Relaxed structures from a DFT study of these cases:
- H2 adsorbed on methylated amorphous SiO2 (a model of SiOCH), with 2.8 Si-CH3 and 1.4 OH per nm², carrying the product of O-H* + Ru(tmm)(CO)3 → O-Ru(CO)3(tmm·H)*
- the reaction Ru(CO)3(tmm·H)* + H2 → RuH(CO)3* + tmm·H2 on methylated amorphous SiO2 (a model of SiOCH), with 2.8 Si-CH3 and 1.4 OH per nm², carrying the product of O-H* + Ru(tmm)(CO)3 → O-Ru(CO)3(tmm·H)*
- the reaction Ru(CO)3(tmm·H)* + H2 → RuH(CO)3(tmm·H)* + H* (with that H on an atom that held the fragment) on methylated amorphous SiO2 (a model of SiOCH), with 2.8 Si-CH3 and 1.4 OH per nm², carrying the product of O-H* + Ru(tmm)(CO)3 → O-Ru(CO)3(tmm·H)*
- the reaction Ru(CO)3(tmm·H)* + H2 → Ru(CO)2(tmm·H)(H2)* + CO on methylated amorphous SiO2 (a model of SiOCH), with 2.8 Si-CH3 and 1.4 OH per nm², carrying the product of O-H* + Ru(tmm)(CO)3 → O-Ru(CO)3(tmm·H)*

They can include metastable forms and reference structures, such as a clean host or a free molecule. Learned potentials proposed many of the starting structures, and made any amorphous part.

A slab (C7H20O59RuSi29), relaxed in r2SCAN+rVV10 with the first 34 atoms held:
116
Lattice="12.0481 0 0 -0.1842 12.0409 0 0 0 30" pbc="T T F"
H 6.495 8.504 6
H 1.397 2.37 6.221
H 5.891 4.253 6.189
H 11.44 11.547 6.236
O 0.269 11.59 6.618
O 0.771 2.226 6.933
O 8.161 3.645 7.092
H 10.634 4.226 7.212
Si 6.606 3.958 7.436
Si 6.571 8.685 7.449
Si 0.771 0.764 7.654
O 7.192 10.182 7.744
H 2.94 4.14 7.884
Si 9.444 3.98 8.027
O 5.941 2.668 8.148
O 7.549 7.546 8.092
O 5.076 8.57 8.086
O 2.237 0.405 8.21
O 6.488 5.182 8.481
O 9.145 0.083 8.704
O 11.695 0.874 8.784
O 9.067 5.368 8.81
O 3.884 10.753 8.875
O 9.703 2.679 8.951
Si 7.654 6.183 8.968
Si 7.948 10.878 9.001
Si 3.326 0.06 9.347
Si 10.2 1.178 9.301
Si 4.285 9.267 9.312
O 8.806 9.659 9.647
O 2.968 8.441 9.835
O 6.863 11.426 10.101
O 5.329 9.28 10.562
O 2.308 11.819 10.685
Si 3.014 4.296 9.33
O 3.008 5.892 9.464
O 4.472 1.165 9.663
Si 5.366 2.516 9.669
O 4.383 3.747 9.989
O 1.805 3.593 10.154
O 7.31 6.461 10.517
Si 2.85 7.022 10.576
O 6.537 2.633 10.804
O 10.324 1.088 10.904
Si 9.197 9.488 11.218
O 1.407 6.788 11.286
O 11.726 3.258 11.54
O 10.666 10.043 11.508
O 4.137 7.027 11.577
Si 1.297 3.311 11.668
O 9.022 7.971 11.718
Si 7.085 11.471 11.715
Si 10.465 2.332 11.931
O 9.039 3.157 11.872
Si 4.974 8.393 11.915
Si 7.575 2.416 12.033
Si 7.682 7.089 11.951
Si 2.002 0.288 12.131
O 7.929 0.851 12.054
O 8.16 10.348 12.099
O 1.961 1.924 12.224
O 0.314 11.827 12.333
O 6.413 7.957 12.516
O 1.682 4.57 12.648
Si 1.156 6.119 12.748
O 5.854 11.281 12.745
Si 11.423 10.619 12.815
O 3.989 9.235 12.876
O 8.018 5.964 13.034
O 2.749 11.603 13.241
O 0.256 9.359 13.316
O 10.76 1.826 13.421
O 11.695 6.126 13.353
O 7.057 2.767 13.53
H 9.209 3.876 13.743
O 1.927 7.171 13.735
O 10.411 11.263 13.922
Si 3.356 10.27 13.952
Si 1.131 8.473 14.354
Si 5.949 11.266 14.411
Si 10.309 0.729 14.531
O 9.169 4.268 14.625
Si 8.505 5.762 14.576
H 7.039 9.133 14.713
H 8.26 10.4 14.724
O 8.738 1.001 14.799
O 6.19 0.748 14.933
Si 7.359 1.871 14.9
Si 11.309 6.464 14.936
O 2.27 9.487 14.881
O 9.719 6.787 14.977
O 4.516 10.727 14.953
C 7.256 10.147 15.053
H 0.955 11.987 15.103
O 3.145 2.524 15.195
H 6.227 5.463 15.415
O 0.072 7.83 15.397
C 2.326 1.888 15.679
H 11.435 4.136 15.716
C 7.096 6.049 15.718
H 6.817 7.104 15.683
O 11.109 0.993 15.897
H 0.902 5.025 16.015
C 11.858 5.089 16.035
H 7.226 10.157 16.146
Ru 0.959 0.898 16.388
C 7.231 2.776 16.491
H 6.322 3.375 16.538
H 8.091 3.408 16.692
H 7.341 5.805 16.752
H 11.558 5.277 17.069
C 2.141 11.974 17.208
H 7.165 2.015 17.273
O 2.924 11.318 17.721
C 0.616 2.134 17.978
O 0.534 2.853 18.85

A slab (C11H28O59RuSi29), relaxed in r2SCAN+rVV10 with the first 34 atoms held:
128
Lattice="12.0481 0 0 -0.1842 12.0409 0 0 0 30" pbc="T T F"
H 6.495 8.504 6
H 1.397 2.37 6.221
H 5.891 4.253 6.189
H 11.44 11.547 6.235
O 0.269 11.591 6.618
O 0.771 2.226 6.933
O 8.161 3.645 7.092
H 10.633 4.226 7.212
Si 6.606 3.958 7.436
Si 6.571 8.685 7.449
Si 0.771 0.764 7.654
O 7.192 10.182 7.744
H 2.94 4.14 7.884
Si 9.444 3.98 8.027
O 5.941 2.668 8.148
O 7.549 7.546 8.092
O 5.076 8.57 8.086
O 2.237 0.405 8.21
O 6.488 5.182 8.481
O 9.145 0.083 8.704
O 11.695 0.874 8.784
O 9.067 5.368 8.81
O 3.884 10.753 8.875
O 9.703 2.679 8.951
Si 7.654 6.183 8.968
Si 7.948 10.878 9.001
Si 3.326 0.06 9.346
Si 10.2 1.178 9.301
Si 4.285 9.267 9.312
O 8.806 9.659 9.647
O 2.968 8.441 9.835
O 6.863 11.426 10.101
O 5.329 9.28 10.562
O 2.308 11.819 10.685
Si 3.018 4.298 9.33
O 3.015 5.893 9.463
O 4.471 1.164 9.661
Si 5.368 2.513 9.669
O 4.386 3.746 9.99
O 1.806 3.601 10.154
O 7.31 6.46 10.518
Si 2.849 7.021 10.575
O 6.536 2.619 10.807
O 10.327 1.088 10.903
Si 9.197 9.488 11.217
O 1.404 6.784 11.281
O 11.729 3.259 11.537
O 10.665 10.052 11.504
O 4.134 7.029 11.58
Si 1.297 3.315 11.667
O 9.025 7.97 11.716
Si 7.088 11.472 11.715
O 9.038 3.163 11.847
Si 10.462 2.336 11.929
Si 4.976 8.393 11.913
Si 7.585 2.414 12.031
Si 7.685 7.089 11.951
Si 1.999 0.295 12.128
O 7.938 0.846 12.068
O 8.153 10.34 12.098
O 1.971 1.93 12.216
O 0.31 11.843 12.351
O 6.413 7.955 12.515
O 1.686 4.574 12.649
Si 1.157 6.122 12.748
O 5.849 11.283 12.737
Si 11.403 10.638 12.818
O 3.99 9.24 12.871
O 8.021 5.965 13.037
O 2.738 11.609 13.247
O 0.239 9.378 13.325
O 10.736 1.849 13.423
O 11.703 6.123 13.368
O 7.08 2.769 13.53
O 1.927 7.188 13.722
H 9.232 3.879 13.812
Si 3.363 10.278 13.944
O 10.376 11.28 13.906
Si 1.128 8.486 14.341
Si 5.958 11.267 14.401
Si 10.353 0.755 14.567
Si 8.5 5.792 14.585
O 9.144 4.292 14.681
H 7.086 9.144 14.659
H 8.273 10.438 14.729
O 6.22 0.746 14.923
O 8.78 1.054 14.891
Si 7.375 1.888 14.911
Si 11.306 6.48 14.945
O 2.27 9.5 14.872
O 4.524 10.731 14.947
O 9.721 6.819 14.961
C 7.27 10.152 15.034
H 1.75 0.909 15.08
H 6.204 5.584 15.413
O 0.086 7.841 15.399
H 1.306 2.517 15.679
C 7.098 6.126 15.723
H 6.869 7.193 15.701
O 11.296 0.956 15.81
H 11.418 4.162 15.781
C 1.902 1.63 15.879
H 2.963 1.903 15.88
H 0.872 5.066 16.094
C 11.828 5.127 16.081
H 7.222 10.128 16.125
H 6.234 3.472 16.375
C 7.118 2.838 16.46
H 1.871 11.083 16.555
H 7.969 3.452 16.739
H 7.33 5.859 16.755
O 10.063 9.557 16.917
H 11.499 5.343 17.101
C 1.607 1.035 17.217
C 10.566 10.548 17.164
H 6.928 2.118 17.258
C 1.559 11.686 17.397
Ru 11.57 0.167 17.699
H 0.748 2.844 17.98
H 0.68 8.375 17.986
C 0.995 1.818 18.223
C 9.994 1.077 18.285
H 1.814 11.279 18.368
O 9.094 1.622 18.727
H 0.819 8.466 18.711
H 1.203 1.627 19.269
C 11.655 11.531 19.415
O 11.808 11.107 20.468

A slab (C11H28O59RuSi29), relaxed in r2SCAN+rVV10 with the first 34 atoms held:
128
Lattice="12.0481 0 0 -0.1842 12.0409 0 0 0 30" pbc="T T F"
H 6.495 8.504 6
H 1.397 2.37 6.221
H 5.891 4.253 6.189
H 11.44 11.547 6.235
O 0.269 11.591 6.618
O 0.771 2.226 6.933
O 8.161 3.645 7.092
H 10.633 4.226 7.212
Si 6.606 3.958 7.436
Si 6.571 8.685 7.449
Si 0.771 0.764 7.654
O 7.192 10.182 7.744
H 2.94 4.14 7.884
Si 9.444 3.98 8.027
O 5.941 2.668 8.148
O 7.549 7.546 8.092
O 5.076 8.57 8.086
O 2.237 0.405 8.21
O 6.488 5.182 8.481
O 9.145 0.083 8.704
O 11.695 0.874 8.784
O 9.067 5.368 8.81
O 3.884 10.753 8.875
O 9.703 2.679 8.951
Si 7.654 6.183 8.968
Si 7.948 10.878 9.001
Si 3.326 0.06 9.346
Si 10.2 1.178 9.301
Si 4.285 9.267 9.312
O 8.806 9.659 9.647
O 2.968 8.441 9.835
O 6.863 11.426 10.101
O 5.329 9.28 10.562
O 2.308 11.819 10.685
Si 3.018 4.298 9.33
O 3.016 5.893 9.462
O 4.471 1.164 9.661
Si 5.368 2.513 9.669
O 4.386 3.746 9.99
O 1.806 3.602 10.154
O 7.309 6.461 10.517
Si 2.849 7.021 10.575
O 6.536 2.619 10.807
O 10.326 1.088 10.903
Si 9.198 9.488 11.217
O 1.405 6.784 11.281
O 11.729 3.259 11.537
O 10.666 10.051 11.504
O 4.135 7.029 11.579
Si 1.297 3.315 11.667
O 9.026 7.97 11.716
Si 7.088 11.472 11.715
O 9.038 3.163 11.846
Si 10.462 2.337 11.928
Si 4.976 8.393 11.913
Si 7.585 2.414 12.031
Si 7.684 7.089 11.95
Si 1.999 0.294 12.128
O 7.937 0.846 12.069
O 8.154 10.34 12.098
O 1.971 1.93 12.216
O 0.31 11.843 12.352
O 6.413 7.956 12.516
O 1.686 4.574 12.649
Si 1.157 6.122 12.748
O 5.85 11.28 12.737
Si 11.402 10.638 12.819
O 3.99 9.239 12.871
O 8.019 5.965 13.036
O 2.739 11.608 13.248
O 0.238 9.379 13.329
O 10.734 1.85 13.423
O 11.702 6.123 13.367
O 7.08 2.77 13.529
O 1.927 7.189 13.722
H 9.23 3.878 13.813
Si 3.363 10.277 13.944
O 10.374 11.281 13.905
Si 1.127 8.486 14.344
Si 5.959 11.267 14.401
Si 10.352 0.755 14.567
Si 8.499 5.792 14.584
O 9.141 4.291 14.681
H 7.084 9.143 14.675
H 8.274 10.436 14.722
O 6.219 0.746 14.921
O 8.779 1.056 14.894
Si 7.373 1.888 14.911
Si 11.306 6.479 14.944
O 2.269 9.5 14.873
O 4.524 10.73 14.947
O 9.72 6.818 14.96
C 7.273 10.155 15.037
H 1.759 0.915 15.073
H 6.203 5.583 15.412
O 0.085 7.838 15.4
H 1.293 2.524 15.651
C 7.096 6.126 15.722
H 6.865 7.193 15.697
O 11.298 0.957 15.807
H 11.419 4.157 15.765
C 1.899 1.647 15.863
H 2.957 1.935 15.863
H 0.867 5.064 16.099
C 11.823 5.121 16.076
H 7.232 10.143 16.129
H 6.225 3.471 16.368
C 7.11 2.84 16.458
H 1.882 11.108 16.565
H 7.958 3.458 16.738
H 7.328 5.862 16.754
O 10.083 9.57 16.954
H 11.483 5.328 17.094
C 1.611 1.065 17.207
C 10.581 10.565 17.191
H 6.92 2.121 17.257
C 1.568 11.718 17.402
Ru 11.578 0.195 17.706
H 0.746 2.879 17.954
C 0.998 1.856 18.207
C 9.997 1.105 18.278
H 1.828 11.325 18.378
O 9.093 1.651 18.708
H 1.209 1.677 19.255
C 11.666 11.592 19.434
O 11.82 11.186 20.494
H 11.07 2.546 20.985
H 11.371 2.051 21.449

A slab (C11H26O59RuSi29), relaxed in r2SCAN+rVV10 with the first 34 atoms held:
126
Lattice="12.0481 0 0 -0.1842 12.0409 0 0 0 30" pbc="T T F"
H 6.495 8.504 6
H 1.397 2.37 6.221
H 5.891 4.253 6.189
H 11.44 11.547 6.235
O 0.269 11.591 6.618
O 0.771 2.226 6.933
O 8.161 3.645 7.092
H 10.633 4.226 7.212
Si 6.606 3.958 7.436
Si 6.571 8.685 7.449
Si 0.771 0.764 7.654
O 7.192 10.182 7.744
H 2.94 4.14 7.884
Si 9.444 3.98 8.027
O 5.941 2.668 8.148
O 7.549 7.546 8.092
O 5.076 8.57 8.086
O 2.237 0.405 8.21
O 6.488 5.182 8.481
O 9.145 0.083 8.704
O 11.695 0.874 8.784
O 9.067 5.368 8.81
O 3.884 10.753 8.875
O 9.703 2.679 8.951
Si 7.654 6.183 8.968
Si 7.948 10.878 9.001
Si 3.326 0.06 9.346
Si 10.2 1.178 9.301
Si 4.285 9.267 9.312
O 8.806 9.659 9.647
O 2.968 8.441 9.835
O 6.863 11.426 10.101
O 5.329 9.28 10.562
O 2.308 11.819 10.685
Si 3.019 4.301 9.33
O 3.022 5.897 9.465
O 4.473 1.163 9.661
Si 5.368 2.513 9.67
O 4.385 3.744 9.991
O 1.802 3.615 10.155
O 7.307 6.462 10.517
Si 2.851 7.024 10.579
O 6.535 2.62 10.813
O 10.322 1.087 10.904
Si 9.204 9.481 11.212
O 1.407 6.79 11.284
O 11.724 3.259 11.534
O 10.679 10.036 11.474
O 4.134 7.033 11.586
Si 1.293 3.322 11.666
O 9.023 7.966 11.719
Si 7.095 11.465 11.713
Si 10.464 2.333 11.931
O 9.037 3.156 11.863
Si 4.971 8.4 11.918
Si 7.581 2.411 12.039
Si 7.679 7.089 11.951
Si 2.002 0.3 12.129
O 7.932 0.843 12.075
O 8.17 10.342 12.094
O 1.972 1.936 12.205
O 0.31 11.849 12.337
O 6.41 7.96 12.517
O 1.669 4.58 12.654
Si 1.145 6.131 12.749
O 5.86 11.26 12.736
Si 11.412 10.632 12.786
O 3.979 9.247 12.87
O 8.007 5.958 13.034
O 11.682 6.146 13.348
O 0.257 9.382 13.295
O 2.74 11.621 13.253
O 10.753 1.841 13.424
O 7.076 2.76 13.542
O 1.912 7.187 13.738
H 9.238 3.871 13.803
O 10.36 11.268 13.853
Si 3.354 10.284 13.951
Si 1.121 8.499 14.342
Si 5.972 11.236 14.398
Si 10.353 0.723 14.538
Si 8.491 5.778 14.58
O 9.162 4.288 14.671
H 7.098 9.112 14.674
H 8.286 10.407 14.728
O 6.238 0.716 14.923
O 8.796 1.053 14.885
H 3.094 1.726 14.895
Si 7.38 1.869 14.914
Si 11.287 6.505 14.925
O 2.26 9.511 14.875
O 4.532 10.719 14.945
O 9.696 6.821 14.958
C 7.283 10.123 15.037
H 1.326 1.751 15.094
H 2.259 3.206 15.388
H 6.227 5.445 15.446
O 0.045 7.875 15.381
C 2.275 2.118 15.496
H 6.77 7.112 15.648
H 11.506 4.178 15.702
C 7.08 6.068 15.719
O 11.302 0.829 15.793
C 11.843 5.155 16.048
H 0.887 5.162 16.095
H 7.236 10.111 16.129
C 7.126 2.786 16.483
H 6.138 3.25 16.494
H 4.241 0.666 16.678
H 7.879 3.539 16.685
H 7.339 5.869 16.76
C 2.427 1.735 16.936
H 11.468 5.322 17.06
H 7.143 2.049 17.291
C 3.478 1.013 17.364
H 0.997 3.174 17.625
O 1.119 10.286 17.64
C 0.585 11.284 17.601
Ru 11.744 0.913 17.746
C 1.411 2.202 17.894
C 10.582 2.413 18.067
H 3.586 0.753 18.412
O 9.909 3.284 18.362
H 1.779 2.215 18.916
C 11.852 0.712 19.578
O 11.894 0.576 20.72

A slab (C10H28O58RuSi29), relaxed in r2SCAN+rVV10 with the first 34 atoms held:
126
Lattice="12.0481 0 0 -0.1842 12.0409 0 0 0 30" pbc="T T F"
H 6.495 8.504 6
H 1.397 2.37 6.221
H 5.891 4.253 6.189
H 11.44 11.547 6.235
O 0.269 11.591 6.618
O 0.771 2.226 6.933
O 8.161 3.645 7.092
H 10.633 4.226 7.212
Si 6.606 3.958 7.436
Si 6.571 8.685 7.449
Si 0.771 0.764 7.654
O 7.192 10.182 7.744
H 2.94 4.14 7.884
Si 9.444 3.98 8.027
O 5.941 2.668 8.148
O 7.549 7.546 8.092
O 5.076 8.57 8.086
O 2.237 0.405 8.21
O 6.488 5.182 8.481
O 9.145 0.083 8.704
O 11.695 0.874 8.784
O 9.067 5.368 8.81
O 3.884 10.753 8.875
O 9.703 2.679 8.951
Si 7.654 6.183 8.968
Si 7.948 10.878 9.001
Si 3.326 0.06 9.346
Si 10.2 1.178 9.301
Si 4.285 9.267 9.312
O 8.806 9.659 9.647
O 2.968 8.441 9.835
O 6.863 11.426 10.101
O 5.329 9.28 10.562
O 2.308 11.819 10.685
Si 3.017 4.298 9.329
O 3.014 5.894 9.459
O 4.471 1.164 9.66
Si 5.365 2.514 9.667
O 4.386 3.747 9.989
O 1.806 3.601 10.153
O 7.315 6.458 10.519
Si 2.849 7.021 10.573
O 6.534 2.619 10.804
O 10.322 1.088 10.904
Si 9.2 9.49 11.217
O 1.403 6.787 11.275
O 11.726 3.259 11.526
O 10.665 10.061 11.507
O 4.136 7.025 11.575
Si 1.295 3.315 11.665
O 9.028 7.972 11.717
Si 7.088 11.47 11.714
O 9.03 3.165 11.843
Si 10.457 2.343 11.922
Si 4.976 8.39 11.913
Si 7.578 2.415 12.03
Si 7.69 7.088 11.952
Si 2.005 0.296 12.132
O 7.928 0.847 12.075
O 8.156 10.342 12.098
O 1.972 1.932 12.216
O 0.317 11.846 12.359
O 6.414 7.951 12.515
O 1.676 4.578 12.645
Si 1.148 6.127 12.741
O 5.85 11.265 12.734
Si 11.396 10.651 12.824
O 3.986 9.229 12.873
O 8.031 5.966 13.041
O 2.754 11.605 13.24
O 0.22 9.387 13.343
O 10.728 1.868 13.42
O 11.69 6.134 13.354
O 7.064 2.773 13.526
O 1.914 7.193 13.718
H 9.243 3.86 13.826
Si 3.361 10.27 13.946
O 10.369 11.309 13.902
Si 1.116 8.488 14.347
Si 5.961 11.25 14.396
Si 10.344 0.78 14.569
Si 8.501 5.779 14.59
H 7.123 9.14 14.647
O 9.138 4.276 14.691
H 8.286 10.455 14.75
O 6.215 0.73 14.912
O 8.769 1.077 14.895
Si 7.352 1.889 14.904
Si 11.312 6.467 14.941
O 2.26 9.501 14.874
O 4.531 10.708 14.947
O 9.723 6.798 14.982
C 7.283 10.147 15.036
H 6.224 5.498 15.442
O 0.077 7.834 15.405
H 1.389 12.011 15.399
H 6.802 7.153 15.64
H 1.691 1.711 15.696
H 11.485 4.127 15.696
C 7.089 6.102 15.718
O 11.276 0.973 15.819
H 0.911 5.059 16.041
C 11.866 5.091 16.034
C 1.934 0.726 16.09
H 7.213 10.109 16.126
H 3.024 0.632 16.159
H 6.063 3.282 16.423
C 7.051 2.82 16.457
H 7.792 3.579 16.677
H 7.336 5.903 16.761
H 11.533 5.256 17.061
H 0.862 10.467 17.142
H 7.039 2.095 17.275
C 1.387 0.513 17.46
H 9.998 11.282 17.451
H 9.443 11.909 17.491
H 1.256 2.617 17.847
Ru 11.197 0.668 17.854
C 0.786 11.277 17.859
C 10.193 2.263 18.1
C 1.078 1.638 18.278
O 9.704 3.268 18.337
H 0.8 10.984 18.901
H 1.212 1.587 19.352
C 11.081 0.307 19.665
O 10.997 0.072 20.786

A slab (C10H28O58RuSi29), relaxed in r2SCAN+rVV10 with the first 34 atoms held:
126
Lattice="12.0481 0 0 -0.1842 12.0409 0 0 0 30" pbc="T T F"
H 6.495 8.504 6
H 1.397 2.37 6.221
H 5.891 4.253 6.189
H 11.44 11.547 6.236
O 0.269 11.59 6.618
O 0.771 2.226 6.933
O 8.161 3.645 7.092
H 10.634 4.226 7.212
Si 6.606 3.958 7.436
Si 6.571 8.685 7.449
Si 0.771 0.764 7.654
O 7.192 10.182 7.744
H 2.94 4.14 7.884
Si 9.444 3.98 8.027
O 5.941 2.668 8.148
O 7.549 7.546 8.092
O 5.076 8.57 8.086
O 2.237 0.405 8.21
O 6.488 5.182 8.481
O 9.145 0.083 8.704
O 11.695 0.874 8.784
O 9.067 5.368 8.81
O 3.884 10.753 8.875
O 9.703 2.679 8.951
Si 7.654 6.183 8.968
Si 7.948 10.878 9.001
Si 3.326 0.06 9.347
Si 10.2 1.178 9.301
Si 4.285 9.267 9.312
O 8.806 9.659 9.647
O 2.968 8.441 9.835
O 6.863 11.426 10.101
O 5.329 9.28 10.562
O 2.308 11.819 10.685
Si 3.017 4.297 9.332
O 3.013 5.893 9.47
O 4.473 1.164 9.663
Si 5.37 2.513 9.672
O 4.386 3.745 9.99
O 1.804 3.602 10.156
O 7.305 6.463 10.517
Si 2.849 7.024 10.58
O 6.536 2.624 10.815
O 10.326 1.085 10.903
Si 9.206 9.479 11.209
O 1.406 6.793 11.29
O 11.726 3.257 11.538
O 10.689 10.018 11.461
O 4.133 7.033 11.586
Si 1.294 3.316 11.668
O 9.023 7.965 11.717
Si 7.097 11.466 11.715
Si 10.467 2.327 11.935
O 9.043 3.156 11.862
Si 7.678 7.092 11.95
Si 4.972 8.4 11.916
Si 7.586 2.41 12.038
Si 1.999 0.298 12.129
O 7.937 0.844 12.064
O 8.175 10.343 12.093
O 1.969 1.932 12.217
O 0.311 11.837 12.326
O 6.41 7.963 12.518
O 1.677 4.576 12.65
O 5.867 11.266 12.747
Si 1.153 6.124 12.753
Si 11.417 10.616 12.773
O 3.981 9.25 12.866
O 8.008 5.968 13.037
O 0.268 9.371 13.29
O 2.733 11.622 13.261
O 10.758 1.825 13.423
O 11.695 6.139 13.363
O 7.092 2.757 13.544
O 1.926 7.177 13.741
H 9.22 3.886 13.781
O 10.359 11.238 13.837
Si 3.36 10.286 13.946
Si 1.134 8.489 14.335
Si 5.968 11.256 14.412
Si 10.365 0.699 14.533
Si 8.5 5.789 14.579
O 9.172 4.301 14.652
H 7.076 9.122 14.707
H 8.275 10.41 14.723
O 6.236 0.733 14.935
O 8.796 1.012 14.861
Si 7.403 1.863 14.916
Si 11.297 6.498 14.939
O 2.269 9.504 14.875
O 4.527 10.728 14.948
O 9.708 6.831 14.963
C 7.275 10.137 15.054
H 6.216 5.527 15.417
O 0.062 7.874 15.386
H 2.061 1.153 15.529
C 7.097 6.091 15.725
H 6.839 7.152 15.704
O 11.312 0.812 15.786
H 11.402 4.194 15.783
H 0.996 2.431 16.145
H 0.871 5.076 16.07
C 11.829 5.153 16.076
H 7.241 10.144 16.147
C 1.778 1.726 16.411
H 6.349 3.462 16.441
H 11.35 10.207 16.437
C 7.216 2.803 16.481
H 10.535 10.36 16.498
H 2.659 2.283 16.746
H 8.097 3.389 16.729
H 2.168 11.169 16.718
H 7.338 5.828 16.755
H 11.52 5.374 17.101
H 7.041 2.075 17.276
C 1.373 0.841 17.545
Ru 11.287 11.678 17.482
C 1.593 11.549 17.553
C 9.681 0.049 17.935
O 8.623 0.288 18.295
H -0.005 2.277 18.356
C 0.41 1.286 18.51
H 1.688 10.995 18.477
C 11.413 10.628 19.002
H 0.525 1.002 19.55
O 11.47 9.976 19.946
